Relaxed structures from a DFT study of Cu on Zn's site at the prismatic stacking fault on (11-20) in ZnO (P63mc)

They can include metastable forms and reference structures, such as a clean host or a free molecule. Learned potentials proposed many of the starting structures, and made any amorphous part.

A guest at one site (CuO120Zn119, charge -1), relaxed in r2SCAN:
240
Lattice="10.4233 0 0 0 11.2085 0 -2.6058 0 24.4823" pbc="T T T"
Zn -0.022 0.934 0.695
O 3.212 0.936 0.694
Zn 5.19 0.934 0.698
O 8.422 0.936 0.693
O 0.605 4.669 0.694
Zn 2.584 4.672 0.699
O 5.817 4.669 0.697
Zn 7.796 4.671 0.696
Zn -0.022 6.538 0.696
O 3.211 6.54 0.696
Zn 5.19 6.538 0.699
O 8.423 6.54 0.694
O 0.606 10.274 0.691
Zn 2.585 10.276 0.694
O 5.817 10.273 0.692
Zn 7.796 10.276 0.693
O 0.608 1.869 2.309
Zn 2.587 1.872 2.314
O 5.82 1.868 2.312
Zn 7.798 1.871 2.315
Zn -0.019 3.737 2.317
O 3.214 3.74 2.315
Zn 5.193 3.736 2.321
O 8.425 3.739 2.313
O 0.608 7.472 2.31
Zn 2.587 7.476 2.317
O 5.82 7.472 2.313
Zn 7.799 7.475 2.316
Zn -0.019 9.341 2.313
O 3.214 9.344 2.309
Zn 5.193 9.341 2.316
O 8.426 9.343 2.308
Zn -0.014 0.935 3.935
O 3.22 0.94 3.924
Zn 5.198 0.935 3.941
O 8.43 0.939 3.927
O 0.613 4.671 3.928
Zn 2.592 4.675 3.941
O 5.824 4.67 3.933
Zn 7.803 4.674 3.938
Zn -0.014 6.539 3.935
O 3.219 6.543 3.928
Zn 5.198 6.539 3.94
O 8.431 6.542 3.928
O 0.614 10.276 3.921
Zn 2.593 10.28 3.934
O 5.825 10.275 3.926
Zn 7.803 10.278 3.934
O 0.619 1.869 5.542
O 5.833 1.869 5.549
O 8.438 3.744 5.548
O 0.621 7.471 5.543
O 5.833 7.47 5.548
O 3.227 9.347 5.539
O 8.439 9.346 5.54
Zn 2.598 1.877 5.551
Zn 7.811 1.875 5.556
Zn -0.006 3.737 5.559
O 3.225 3.746 5.553
Zn 5.203 3.736 5.563
Zn 2.6 7.48 5.558
Zn 7.812 7.479 5.557
Zn -0.006 9.34 5.551
Zn 5.204 9.34 5.557
O 3.244 0.949 7.147
O 0.637 10.276 7.145
Zn -0.001 0.927 7.172
Zn 5.219 0.928 7.182
O 8.446 0.947 7.161
O 0.631 4.667 7.163
Zn 2.609 4.683 7.187
O 5.839 4.663 7.171
Zn 7.815 4.682 7.175
Zn 0.001 6.532 7.171
O 3.237 6.547 7.16
Zn 5.212 6.533 7.178
O 8.447 6.546 7.162
Zn 2.614 10.291 7.175
O 5.844 10.27 7.157
Zn 7.817 10.287 7.17
O 0.656 1.871 8.762
Zn 2.631 1.869 8.794
O 5.861 1.863 8.789
Zn 7.839 1.876 8.81
Zn 0.021 3.732 8.804
O 3.252 3.742 8.792
Zn 5.228 3.727 8.816
O 8.467 3.75 8.778
O 0.656 7.466 8.768
Zn 2.636 7.505 8.801
O 5.863 7.47 8.777
Zn 7.837 7.491 8.801
Zn 0.043 9.342 8.793
Zn 5.215 9.344 8.811
O 8.49 9.344 8.753
O 3.25 9.364 8.768
O 3.305 0.924 10.329
O 5.963 10.224 10.345
Zn 5.278 0.946 10.409
Zn 0.09 1.006 10.405
O 8.523 1 10.378
O 0.676 4.623 10.386
Zn 2.65 4.629 10.415
O 5.897 4.622 10.391
Zn 7.867 4.644 10.389
Zn 0.053 6.59 10.384
O 3.288 6.58 10.36
Zn 5.254 6.588 10.392
O 8.502 6.605 10.385
O 0.67 10.226 10.373
Zn 7.922 10.247 10.373
Zn 2.63 10.237 10.457
Cu 2.919 1.379 12.117
O 3.438 9.684 12.09
O 0.676 1.007 12.241
O 0.7 6.616 12.243
Zn 2.686 6.67 12.238
Zn 5.281 10.178 12.219
O 8.542 10.197 12.245
O 5.956 0.931 12.266
Zn 7.924 0.949 12.265
Zn 5.256 4.646 12.265
O 8.506 4.624 12.255
Zn 0.059 4.654 12.262
O 3.293 4.678 12.273
O 5.903 6.606 12.255
Zn 7.872 6.583 12.262
Zn 0.104 10.302 12.278
Zn 0.071 1.877 13.814
Zn 5.219 1.85 13.798
Zn 2.626 3.749 13.829
Zn 7.847 3.717 13.835
Zn 0.054 7.493 13.839
Zn 5.221 7.494 13.841
Zn 2.667 9.349 13.786
Zn 7.871 9.333 13.832
O 3.253 1.898 13.904
O 8.495 1.867 13.871
O 5.87 3.728 13.851
O 0.649 3.768 13.871
O 3.26 7.433 13.917
O 8.498 7.46 13.866
O 5.908 9.337 13.875
O 0.686 9.354 13.869
Zn 2.604 0.911 15.441
O 3.253 10.259 15.449
Zn 5.232 10.285 15.45
O 0.632 0.946 15.483
O 5.853 0.943 15.463
Zn 7.83 0.928 15.458
Zn -0.001 4.681 15.478
O 3.245 4.652 15.493
Zn 5.218 4.668 15.456
O 8.447 4.661 15.477
O 0.629 6.544 15.486
Zn 2.607 6.51 15.492
O 5.855 6.534 15.472
Zn 7.828 6.53 15.463
Zn 0.021 10.288 15.462
O 8.468 10.27 15.478
O 3.23 1.846 17.088
Zn -0.004 1.87 17.081
Zn 5.206 1.862 17.065
O 8.441 1.864 17.095
O 0.625 3.737 17.1
Zn 2.605 3.712 17.082
O 5.834 3.732 17.09
Zn 7.811 3.729 17.08
Zn -0.001 7.48 17.086
O 3.236 7.467 17.108
Zn 5.213 7.469 17.071
O 8.444 7.471 17.094
O 0.635 9.344 17.093
Zn 2.615 9.335 17.058
O 5.839 9.34 17.087
Zn 7.817 9.34 17.074
O 0.617 0.934 18.714
Zn 2.596 0.925 18.695
O 5.828 0.932 18.705
Zn 7.806 0.93 18.698
O -1.989 4.667 18.71
Zn -0.01 4.671 18.703
O 3.221 4.661 18.713
Zn 5.199 4.667 18.694
O 0.617 6.539 18.715
Zn 2.597 6.53 18.706
O 5.829 6.535 18.708
Zn 7.807 6.535 18.698
O -1.986 10.271 18.709
Zn -0.007 10.275 18.696
O 3.224 10.265 18.701
Zn 5.201 10.272 18.692
O -1.996 1.865 20.326
Zn -0.017 1.867 20.319
O 3.216 1.861 20.325
Zn 5.195 1.866 20.312
O 0.61 3.735 20.331
Zn 2.589 3.73 20.321
O 5.822 3.735 20.325
Zn 7.8 3.734 20.318
O -1.995 7.47 20.327
Zn -0.016 7.473 20.321
O 3.218 7.468 20.332
Zn 5.196 7.47 20.315
O 0.612 9.34 20.326
Zn 2.591 9.336 20.311
O 5.823 9.339 20.323
Zn 7.802 9.338 20.315
O 0.607 0.934 21.945
Zn 2.586 0.93 21.938
O 5.818 0.934 21.941
Zn 7.796 0.932 21.937
O -2 4.668 21.944
Zn -0.021 4.67 21.941
O 3.213 4.666 21.946
Zn 5.191 4.669 21.936
O 0.607 6.538 21.946
Zn 2.586 6.535 21.942
O 5.818 6.538 21.943
Zn 7.797 6.536 21.938
O -1.999 10.272 21.941
Zn -0.02 10.274 21.936
O 3.212 10.27 21.94
Zn 5.191 10.273 21.934
O -2.001 1.867 23.559
Zn -0.022 1.869 23.558
O 3.211 1.865 23.56
Zn 5.189 1.868 23.556
O 0.605 3.737 23.563
Zn 2.584 3.734 23.561
O 5.816 3.737 23.56
Zn 7.795 3.735 23.559
O -2.001 7.471 23.559
Zn -0.022 7.473 23.56
O 3.211 7.47 23.563
Zn 5.19 7.472 23.557
O 0.605 9.341 23.559
Zn 2.584 9.339 23.556
O 5.816 9.341 23.557
Zn 7.795 9.339 23.556

A guest at one site (CuO120Zn119, charge -1), relaxed in r2SCAN:
240
Lattice="10.4233 0 0 0 11.2085 0 -2.6058 0 24.4823" pbc="T T T"
Zn -0.008 0.934 0.692
O 3.225 0.934 0.694
Zn 5.204 0.933 0.695
O 8.437 0.934 0.694
O 0.619 4.67 0.693
Zn 2.598 4.671 0.692
O 5.832 4.67 0.697
Zn 7.81 4.671 0.692
Zn -0.008 6.538 0.692
O 3.226 6.539 0.694
Zn 5.204 6.538 0.694
O 8.437 6.539 0.693
O 0.619 10.274 0.693
Zn 2.598 10.275 0.692
O 5.831 10.273 0.695
Zn 7.81 10.275 0.691
O 0.619 1.868 2.311
Zn 2.598 1.869 2.311
O 5.831 1.867 2.313
Zn 7.809 1.869 2.311
Zn -0.008 3.736 2.31
O 3.225 3.737 2.31
Zn 5.204 3.736 2.313
O 8.437 3.737 2.311
O 0.619 7.472 2.31
Zn 2.598 7.474 2.31
O 5.831 7.472 2.312
Zn 7.809 7.473 2.31
Zn -0.008 9.34 2.31
O 3.225 9.342 2.311
Zn 5.204 9.34 2.313
O 8.436 9.342 2.311
Zn -0.008 0.933 3.929
O 3.226 0.937 3.928
Zn 5.204 0.933 3.931
O 8.437 0.936 3.929
O 0.62 4.67 3.926
Zn 2.598 4.674 3.927
O 5.832 4.67 3.929
Zn 7.81 4.673 3.929
Zn -0.008 6.538 3.929
O 3.226 6.542 3.927
Zn 5.204 6.538 3.932
O 8.437 6.541 3.928
O 0.62 10.274 3.927
Zn 2.598 10.277 3.929
O 5.831 10.273 3.93
Zn 7.81 10.277 3.929
O 0.622 1.866 5.546
Zn 2.601 1.874 5.547
O 5.834 1.865 5.548
Zn 7.812 1.873 5.549
Zn -0.006 3.734 5.546
O 3.228 3.741 5.542
Zn 5.206 3.734 5.55
O 8.439 3.741 5.545
O 0.622 7.47 5.545
Zn 2.6 7.478 5.547
O 5.833 7.47 5.548
Zn 7.811 7.477 5.549
Zn -0.006 9.338 5.547
O 3.227 9.346 5.545
O 8.439 9.345 5.546
Zn 5.206 9.338 5.551
Zn -0.004 0.925 7.163
O 3.232 0.944 7.16
Zn 5.208 0.924 7.166
O 8.443 0.943 7.162
O 0.626 4.664 7.158
Zn 2.603 4.685 7.157
O 5.839 4.665 7.161
Zn 7.814 4.682 7.162
Zn -0.004 6.529 7.162
O 3.232 6.55 7.16
Zn 5.208 6.53 7.168
O 8.443 6.548 7.162
O 0.625 10.269 7.16
Zn 2.602 10.287 7.162
O 5.837 10.267 7.165
Zn 7.812 10.287 7.163
O 0.641 1.86 8.774
Zn 2.618 1.878 8.794
O 5.852 1.86 8.776
Zn 7.828 1.879 8.796
Zn 0.013 3.729 8.792
O 3.248 3.744 8.76
Zn 5.224 3.73 8.797
O 8.46 3.746 8.771
O 0.64 7.466 8.77
Zn 2.617 7.486 8.795
O 5.851 7.463 8.779
Zn 7.826 7.483 8.796
Zn 0.009 9.331 8.791
Zn 5.221 9.331 8.799
O 3.245 9.356 8.772
O 8.456 9.352 8.773
Zn 0.036 0.967 10.381
O 3.273 0.994 10.381
Zn 5.244 0.973 10.385
O 8.489 0.992 10.381
O 0.672 4.617 10.374
Zn 2.647 4.636 10.37
O 5.887 4.613 10.381
Zn 7.854 4.641 10.377
Zn 0.039 6.576 10.381
O 3.272 6.61 10.381
Zn 5.237 6.568 10.388
O 8.492 6.605 10.382
O 0.666 10.212 10.379
Zn 2.638 10.24 10.384
O 5.88 10.218 10.384
Zn 7.849 10.241 10.381
O 0.673 0.983 12.243
O 5.892 1 12.245
O 3.3 4.605 12.208
O 8.492 4.615 12.236
O 0.678 6.601 12.243
O 5.888 6.598 12.249
O 3.278 10.207 12.239
O 8.492 10.21 12.245
Zn 2.649 0.991 12.261
Zn 7.859 0.967 12.259
Zn 0.053 4.632 12.253
Zn 5.25 4.624 12.266
Zn 2.651 6.532 12.276
Zn 7.856 6.565 12.259
Zn 0.041 10.24 12.258
Zn 5.243 10.254 12.262
Zn 0.043 1.883 13.841
Zn 5.224 1.895 13.843
Zn 7.876 3.725 13.844
Cu 2.62 3.778 13.836
Zn 0.029 7.475 13.841
Zn 5.232 7.482 13.842
Zn 2.631 9.334 13.84
Zn 7.838 9.329 13.841
O 3.282 1.814 13.857
O 8.477 1.847 13.856
O 0.581 3.747 13.857
O 5.901 3.747 13.858
O 3.257 7.465 13.859
O 8.474 7.465 13.855
O 0.652 9.347 13.856
O 5.863 9.352 13.856
O 0.643 0.935 15.473
Zn 2.624 0.938 15.457
O 5.861 0.942 15.472
Zn 7.832 0.924 15.47
Zn 0.026 4.681 15.469
O 3.282 4.698 15.535
Zn 5.226 4.675 15.464
O 8.462 4.669 15.481
Zn 2.621 6.519 15.473
Zn 7.833 6.528 15.472
O 0.641 6.553 15.475
O 5.861 6.552 15.467
Zn 0.014 10.284 15.471
O 3.243 10.262 15.474
Zn 5.216 10.293 15.47
O 8.46 10.263 15.469
Zn 0.016 1.873 17.08
O 3.243 1.859 17.094
Zn 5.22 1.872 17.08
O 8.46 1.862 17.089
O 0.639 3.739 17.095
Zn 2.622 3.733 17.079
O 5.86 3.734 17.092
Zn 7.833 3.732 17.085
Zn 0.011 7.476 17.087
O 3.24 7.481 17.097
Zn 5.215 7.473 17.077
O 8.455 7.472 17.091
O 0.632 9.346 17.092
Zn 2.612 9.342 17.087
O 5.846 9.344 17.085
Zn 7.823 9.337 17.082
O 0.631 0.936 18.709
Zn 2.61 0.934 18.704
O 5.843 0.934 18.707
Zn 7.821 0.934 18.699
O -1.97 4.67 18.711
Zn 0.009 4.671 18.703
O 3.237 4.665 18.723
Zn 5.212 4.668 18.695
O 0.634 6.54 18.709
Zn 2.615 6.532 18.698
O 5.843 6.538 18.703
Zn 7.821 6.535 18.7
O -1.977 10.273 18.707
Zn 0.002 10.278 18.703
O 3.237 10.275 18.713
Zn 5.214 10.275 18.699
O -1.98 1.867 20.324
Zn -0.001 1.868 20.32
O 3.233 1.865 20.33
Zn 5.211 1.869 20.317
O 0.626 3.735 20.33
Zn 2.605 3.733 20.327
O 5.84 3.737 20.324
Zn 7.817 3.736 20.319
O -1.979 7.471 20.323
Zn 0 7.472 20.319
O 3.232 7.47 20.326
Zn 5.21 7.47 20.315
O 0.626 9.341 20.325
Zn 2.605 9.337 20.32
O 5.838 9.339 20.323
Zn 7.816 9.339 20.318
O 0.623 0.933 21.943
Zn 2.602 0.931 21.94
O 5.835 0.933 21.941
Zn 7.813 0.933 21.937
O -1.983 4.67 21.943
Zn -0.004 4.671 21.94
O 3.23 4.669 21.949
Zn 5.208 4.67 21.936
O 0.623 6.538 21.943
Zn 2.603 6.536 21.938
O 5.835 6.538 21.94
Zn 7.813 6.538 21.936
O -1.983 10.273 21.941
Zn -0.004 10.274 21.938
O 3.229 10.272 21.944
Zn 5.207 10.274 21.936
O -1.985 1.867 23.558
Zn -0.007 1.868 23.556
O 3.227 1.866 23.561
Zn 5.205 1.868 23.555
O 0.621 3.736 23.561
Zn 2.599 3.734 23.56
O 5.833 3.736 23.559
Zn 7.811 3.735 23.556
O -1.985 7.472 23.558
Zn -0.006 7.473 23.556
O 3.227 7.471 23.56
Zn 5.205 7.472 23.554
O 0.621 9.341 23.559
Zn 2.599 9.339 23.558
O 5.832 9.34 23.558
Zn 7.811 9.34 23.555

A guest at one site (CuO120Zn119, charge -1), relaxed in r2SCAN:
240
Lattice="10.4233 0 0 0 11.2085 0 -2.6058 0 24.4823" pbc="T T T"
Zn -0.016 0.934 0.69
O 3.219 0.935 0.7
Zn 5.197 0.932 0.692
O 8.429 0.935 0.693
O 0.612 4.67 0.695
Zn 2.591 4.671 0.692
O 5.824 4.668 0.696
Zn 7.802 4.67 0.687
Zn -0.015 6.538 0.689
O 3.218 6.539 0.698
Zn 5.197 6.535 0.692
O 8.43 6.539 0.694
O 0.612 10.274 0.696
Zn 2.591 10.276 0.692
O 5.824 10.272 0.699
Zn 7.803 10.275 0.689
O 0.61 1.868 2.311
Zn 2.589 1.87 2.312
O 5.822 1.866 2.315
Zn 7.8 1.869 2.307
Zn -0.017 3.736 2.308
O 3.216 3.738 2.314
Zn 5.195 3.734 2.31
O 8.427 3.738 2.311
O 0.61 7.472 2.311
Zn 2.589 7.474 2.311
O 5.822 7.47 2.314
Zn 7.8 7.473 2.308
Zn -0.017 9.34 2.309
O 3.216 9.342 2.313
Zn 5.195 9.338 2.312
O 8.428 9.342 2.312
Zn -0.017 0.933 3.928
O 3.216 0.937 3.93
Zn 5.195 0.932 3.932
O 8.427 0.937 3.927
O 0.61 4.669 3.927
Zn 2.589 4.673 3.931
O 5.822 4.667 3.93
Zn 7.8 4.673 3.928
Zn -0.017 6.537 3.927
O 3.216 6.541 3.929
Zn 5.195 6.536 3.931
O 8.427 6.541 3.928
O 0.61 10.273 3.926
Zn 2.589 10.278 3.929
O 5.822 10.272 3.93
Zn 7.8 10.277 3.928
O 0.613 1.866 5.542
O 5.824 1.864 5.548
Zn 7.802 1.873 5.548
Zn -0.015 3.733 5.548
O 3.219 3.741 5.547
O 8.43 3.741 5.546
O 0.613 7.47 5.543
Zn 2.592 7.477 5.549
O 5.824 7.468 5.547
Zn 7.803 7.477 5.548
Zn -0.014 9.338 5.547
O 3.219 9.344 5.544
O 8.43 9.345 5.545
Zn 2.591 1.873 5.55
Zn 5.197 3.732 5.551
Zn 5.197 9.336 5.551
Zn -0.011 0.926 7.162
O 3.225 0.944 7.16
Zn 5.201 0.924 7.17
O 8.436 0.945 7.159
O 0.618 4.664 7.158
Zn 2.594 4.68 7.168
O 5.83 4.662 7.164
Zn 7.806 4.682 7.166
Zn -0.012 6.528 7.161
O 3.224 6.545 7.159
Zn 5.2 6.527 7.168
O 8.435 6.547 7.16
O 0.62 10.27 7.156
Zn 2.596 10.287 7.163
O 5.831 10.267 7.161
Zn 7.807 10.288 7.164
O 0.637 1.864 8.765
Zn 2.614 1.875 8.802
O 5.845 1.859 8.778
Zn 7.821 1.879 8.797
Zn 0.005 3.731 8.797
O 3.24 3.746 8.775
Zn 5.216 3.727 8.802
O 8.451 3.748 8.774
O 0.636 7.466 8.765
Zn 2.613 7.481 8.796
O 5.846 7.462 8.775
Zn 7.821 7.484 8.795
Zn 0.007 9.334 8.792
O 3.244 9.348 8.765
Zn 5.219 9.333 8.801
O 8.455 9.35 8.769
Zn 0.035 0.971 10.375
O 3.272 0.985 10.378
Zn 5.24 0.97 10.395
O 8.487 0.994 10.375
O 0.665 4.622 10.375
Zn 2.638 4.632 10.391
O 5.877 4.61 10.386
Zn 7.847 4.639 10.386
Zn 0.029 6.583 10.377
O 3.273 6.598 10.377
Zn 5.241 6.571 10.389
O 8.481 6.603 10.38
O 0.669 10.215 10.374
Zn 2.64 10.242 10.378
O 5.887 10.216 10.379
Zn 7.855 10.243 10.383
O 0.678 1 12.226
O 8.494 4.619 12.243
O 0.673 6.618 12.234
O 5.885 6.596 12.249
O 3.292 10.194 12.227
O 8.509 10.218 12.239
Zn 2.659 0.959 12.286
O 5.891 0.993 12.25
Zn 7.855 0.969 12.258
O 3.271 4.618 12.25
Zn 5.238 4.631 12.269
Zn 0.043 4.657 12.257
Zn 2.645 6.568 12.263
Zn 7.853 6.574 12.263
Zn 5.259 10.245 12.266
Zn 0.057 10.255 12.263
Zn 0.044 1.91 13.814
O 3.268 1.854 13.841
O 8.481 1.877 13.831
Zn 7.838 3.731 13.843
O 0.664 3.777 13.845
Zn 0.037 7.491 13.846
O 3.263 7.462 13.848
Zn 5.236 7.493 13.847
Zn 2.649 9.349 13.849
O 5.905 9.343 13.841
Zn 7.874 9.336 13.844
Zn 5.204 1.861 13.869
Zn 2.648 3.682 13.86
O 5.869 3.742 13.856
O 8.484 7.461 13.855
O 0.666 9.355 13.856
Cu 2.429 0.634 15.48
O 5.926 0.949 15.467
Zn 7.899 0.944 15.472
O 0.51 1.01 15.467
Zn 0.027 4.685 15.472
O 3.253 4.676 15.466
Zn 5.225 4.679 15.47
O 8.47 4.668 15.467
Zn 2.633 6.536 15.475
O 5.861 6.55 15.469
Zn 7.836 6.53 15.474
O 0.653 6.556 15.468
O 3.378 10.146 15.47
Zn 0.055 10.318 15.476
Zn 5.305 10.301 15.475
O 8.488 10.265 15.47
Zn 0.033 1.905 17.113
O 3.258 1.868 17.1
Zn 5.194 1.857 17.051
O 8.468 1.884 17.109
Zn 2.637 3.694 17.063
O 5.859 3.738 17.081
Zn 7.829 3.739 17.083
O 0.651 3.772 17.097
Zn 0.029 7.481 17.084
O 3.25 7.469 17.099
Zn 5.226 7.485 17.082
O 8.473 7.466 17.089
O 0.653 9.346 17.092
O 5.894 9.336 17.104
Zn 7.864 9.342 17.087
Zn 2.638 9.358 17.084
O 0.642 0.942 18.725
Zn 2.628 0.936 18.662
O 5.857 0.934 18.7
Zn 7.828 0.938 18.699
O -1.965 4.676 18.712
Zn 0.015 4.683 18.707
O 3.24 4.672 18.705
Zn 5.214 4.663 18.687
Zn 2.619 6.533 18.702
O 5.85 6.536 18.706
Zn 7.826 6.541 18.699
O 0.639 6.552 18.716
O -1.952 10.28 18.715
Zn 0.027 10.286 18.701
O 3.254 10.268 18.726
Zn 5.23 10.279 18.695
O -1.972 1.871 20.333
Zn 0.007 1.872 20.326
O 3.233 1.86 20.331
Zn 5.208 1.864 20.299
O 0.632 3.741 20.332
Zn 2.614 3.726 20.303
O 5.842 3.735 20.321
Zn 7.819 3.736 20.313
O -1.975 7.475 20.328
Zn 0.004 7.48 20.322
O 3.238 7.47 20.333
Zn 5.216 7.471 20.312
O 0.634 9.345 20.334
Zn 2.613 9.34 20.323
O 5.847 9.338 20.329
Zn 7.823 9.345 20.315
Zn 2.603 0.932 21.933
O 5.834 0.936 21.939
Zn 7.811 0.936 21.933
O -1.983 4.671 21.944
Zn -0.004 4.672 21.937
O 3.228 4.665 21.942
Zn 5.206 4.667 21.927
O 0.623 6.54 21.948
Zn 2.603 6.533 21.935
O 5.835 6.536 21.943
Zn 7.812 6.539 21.933
O -1.982 10.276 21.947
Zn -0.003 10.278 21.938
Zn 5.209 10.276 21.932
O 0.624 0.935 21.955
O 3.231 10.272 21.954
Zn 5.201 1.868 23.547
O -1.99 1.869 23.563
Zn -0.011 1.87 23.558
O 3.223 1.866 23.565
O 0.617 3.738 23.564
Zn 2.596 3.733 23.55
O 5.828 3.737 23.558
Zn 7.806 3.737 23.551
O -1.989 7.472 23.561
Zn -0.01 7.473 23.556
O 3.223 7.469 23.563
Zn 5.201 7.472 23.55
O 0.617 9.341 23.565
Zn 2.596 9.337 23.557
O 5.829 9.34 23.561
Zn 7.807 9.34 23.553

A guest at one site (CuO120Zn119, charge -1), relaxed in r2SCAN:
240
Lattice="10.4233 0 0 0 11.2085 0 -2.6058 0 24.4823" pbc="T T T"
Zn 0.001 0.937 0.698
O 3.235 0.934 0.693
Zn 5.212 0.936 0.7
O 8.445 0.935 0.688
O 0.627 4.667 0.681
Zn 2.603 4.668 0.706
O 5.844 4.671 0.687
Zn 7.823 4.67 0.693
Zn 0.006 6.534 0.703
O 3.234 6.538 0.695
Zn 5.212 6.537 0.699
O 8.448 6.539 0.687
O 0.628 10.278 0.685
Zn 2.606 10.275 0.701
O 5.838 10.275 0.69
Zn 7.817 10.277 0.695
O 0.634 1.867 2.304
Zn 2.611 1.871 2.321
O 5.851 1.867 2.308
Zn 7.83 1.871 2.318
Zn 0.012 3.739 2.329
O 3.247 3.735 2.309
Zn 5.221 3.736 2.314
O 8.454 3.737 2.299
O 0.631 7.485 2.303
Zn 2.606 7.471 2.323
O 5.847 7.476 2.306
Zn 7.825 7.474 2.31
Zn 0.004 9.348 2.313
O 3.238 9.342 2.313
Zn 5.214 9.341 2.315
O 8.448 9.343 2.304
O 3.25 0.939 3.928
Zn 5.223 0.934 3.933
O 8.457 0.927 3.922
Zn 0.017 0.956 3.949
O 0.667 4.711 3.874
Zn 2.617 4.667 3.946
O 5.851 4.678 3.915
Zn 7.84 4.673 3.927
Zn 0.014 6.538 3.937
O 3.251 6.546 3.932
Zn 5.225 6.539 3.931
O 8.455 6.548 3.922
O 0.634 10.275 3.922
Zn 2.609 10.286 3.934
O 5.851 10.271 3.927
Zn 7.83 10.274 3.93
O 5.858 1.851 5.548
Zn 7.849 1.87 5.546
O 3.288 3.74 5.546
Zn 5.265 3.731 5.545
O 8.379 3.735 5.536
Cu -0.014 3.786 5.52
O 0.641 7.483 5.549
Zn 2.618 7.478 5.549
O 5.859 7.474 5.547
Zn 7.838 7.472 5.548
O 3.245 9.349 5.549
Zn 5.222 9.338 5.547
O 8.458 9.344 5.548
Zn 0.017 9.351 5.549
O 0.663 1.817 5.558
Zn 2.606 1.889 5.552
Zn 2.627 4.673 7.148
Zn 7.85 4.676 7.149
Zn 0.021 6.51 7.148
Zn 0.017 0.936 7.153
O 3.256 0.942 7.171
Zn 5.227 0.923 7.158
O 8.459 0.933 7.171
O 0.685 4.69 7.217
O 5.861 4.667 7.175
Zn 5.231 6.526 7.157
O 8.463 6.55 7.168
O 3.26 6.551 7.162
O 0.638 10.261 7.178
Zn 2.611 10.293 7.159
O 5.854 10.262 7.168
Zn 7.831 10.282 7.161
O 0.651 1.852 8.79
Zn 2.625 1.879 8.787
O 5.868 1.855 8.782
Zn 7.845 1.879 8.786
Zn 0.032 3.726 8.769
O 3.269 3.739 8.783
Zn 5.24 3.725 8.787
O 8.473 3.744 8.781
O 0.646 7.466 8.783
Zn 2.62 7.475 8.781
O 5.865 7.463 8.782
Zn 7.842 7.477 8.79
Zn 0.017 9.327 8.794
O 3.253 9.347 8.778
Zn 5.228 9.327 8.789
O 8.463 9.347 8.784
Zn 0.032 0.966 10.38
O 3.273 0.991 10.389
Zn 5.243 0.965 10.373
O 8.483 0.993 10.391
O 0.666 4.594 10.399
Zn 2.634 4.632 10.368
O 5.887 4.606 10.391
Zn 7.858 4.633 10.374
Zn 0.039 6.554 10.367
O 3.274 6.595 10.384
Zn 5.244 6.563 10.371
O 8.489 6.594 10.39
O 0.666 10.212 10.394
Zn 2.636 10.239 10.372
O 5.877 10.212 10.389
Zn 7.848 10.243 10.376
O 3.271 4.607 12.249
Zn 2.633 6.567 12.248
O 5.875 6.597 12.249
O 0.662 0.99 12.257
Zn 2.632 0.964 12.252
O 5.873 0.991 12.251
Zn 7.844 0.967 12.254
Zn 0.028 4.63 12.257
Zn 5.241 4.634 12.251
O 8.48 4.608 12.255
O 0.663 6.594 12.251
Zn 7.846 6.569 12.252
Zn 0.026 10.237 12.256
O 3.267 10.211 12.251
Zn 5.237 10.239 12.252
O 8.478 10.213 12.253
Zn 0.005 1.875 13.844
Zn 5.216 1.875 13.84
Zn 2.612 3.725 13.837
Zn 7.822 3.725 13.842
Zn 0.006 7.477 13.838
Zn 5.216 7.479 13.838
Zn 2.61 9.327 13.839
Zn 7.822 9.328 13.841
O 3.24 1.856 13.859
O 8.452 1.856 13.861
O 0.636 3.742 13.865
O 5.846 3.743 13.859
O 3.24 7.459 13.856
O 8.452 7.461 13.859
O 0.634 9.346 13.861
O 5.845 9.347 13.858
O 0.621 0.939 15.474
Zn 2.597 0.921 15.471
O 5.833 0.939 15.47
Zn 7.809 0.92 15.473
Zn -0.008 4.679 15.475
O 3.227 4.66 15.47
Zn 5.203 4.679 15.471
O 8.439 4.66 15.472
O 0.621 6.545 15.472
Zn 2.597 6.525 15.47
O 5.833 6.545 15.469
Zn 7.809 6.525 15.471
Zn -0.009 10.282 15.473
O 3.227 10.263 15.47
Zn 5.203 10.283 15.471
O 8.438 10.264 15.471
Zn -0.009 1.87 17.089
O 3.224 1.862 17.086
Zn 5.202 1.87 17.086
O 8.436 1.862 17.086
O 0.618 3.738 17.089
Zn 2.597 3.73 17.086
O 5.83 3.738 17.085
Zn 7.808 3.73 17.087
Zn -0.009 7.474 17.088
O 3.224 7.466 17.085
Zn 5.202 7.474 17.085
O 8.436 7.466 17.086
O 0.618 9.342 17.088
Zn 2.597 9.334 17.087
O 5.83 9.342 17.086
Zn 7.808 9.334 17.087
O 0.618 0.934 18.706
Zn 2.596 0.931 18.706
O 5.829 0.934 18.703
Zn 7.808 0.93 18.706
O -1.988 4.667 18.703
Zn -0.01 4.67 18.708
O 3.223 4.667 18.703
Zn 5.202 4.67 18.704
O 0.618 6.539 18.706
Zn 2.596 6.535 18.706
O 5.829 6.538 18.703
Zn 7.808 6.535 18.706
O -1.988 10.27 18.704
Zn -0.01 10.274 18.708
O 3.223 10.271 18.704
Zn 5.202 10.274 18.705
O -1.987 1.865 20.32
Zn -0.009 1.867 20.327
O 3.224 1.866 20.321
Zn 5.203 1.867 20.324
O 0.618 3.736 20.323
Zn 2.597 3.734 20.324
O 5.83 3.735 20.319
Zn 7.809 3.733 20.323
O -1.987 7.47 20.321
Zn -0.009 7.471 20.327
O 3.224 7.47 20.321
Zn 5.203 7.472 20.323
O 0.618 9.34 20.323
Zn 2.597 9.338 20.325
O 5.83 9.34 20.32
Zn 7.809 9.337 20.324
O 0.62 0.933 21.941
Zn 2.599 0.933 21.944
O 5.832 0.933 21.937
Zn 7.811 0.931 21.943
O -1.985 4.669 21.934
Zn -0.007 4.67 21.947
O 3.226 4.669 21.937
Zn 5.205 4.67 21.94
O 0.621 6.538 21.941
Zn 2.599 6.537 21.944
O 5.832 6.538 21.937
Zn 7.812 6.536 21.944
O -1.985 10.272 21.937
Zn -0.007 10.273 21.946
O 3.226 10.273 21.939
Zn 5.205 10.274 21.942
O 5.835 3.735 23.549
O -1.981 1.866 23.552
Zn -0.003 1.869 23.565
O 3.229 1.868 23.555
Zn 5.208 1.868 23.56
O 0.624 3.737 23.558
Zn 2.602 3.736 23.562
Zn 7.814 3.735 23.559
O -1.982 7.471 23.555
Zn -0.004 7.47 23.566
O 3.23 7.472 23.556
Zn 5.209 7.472 23.561
O 0.624 9.339 23.558
Zn 2.602 9.339 23.563
O 5.835 9.34 23.554
Zn 7.814 9.338 23.562
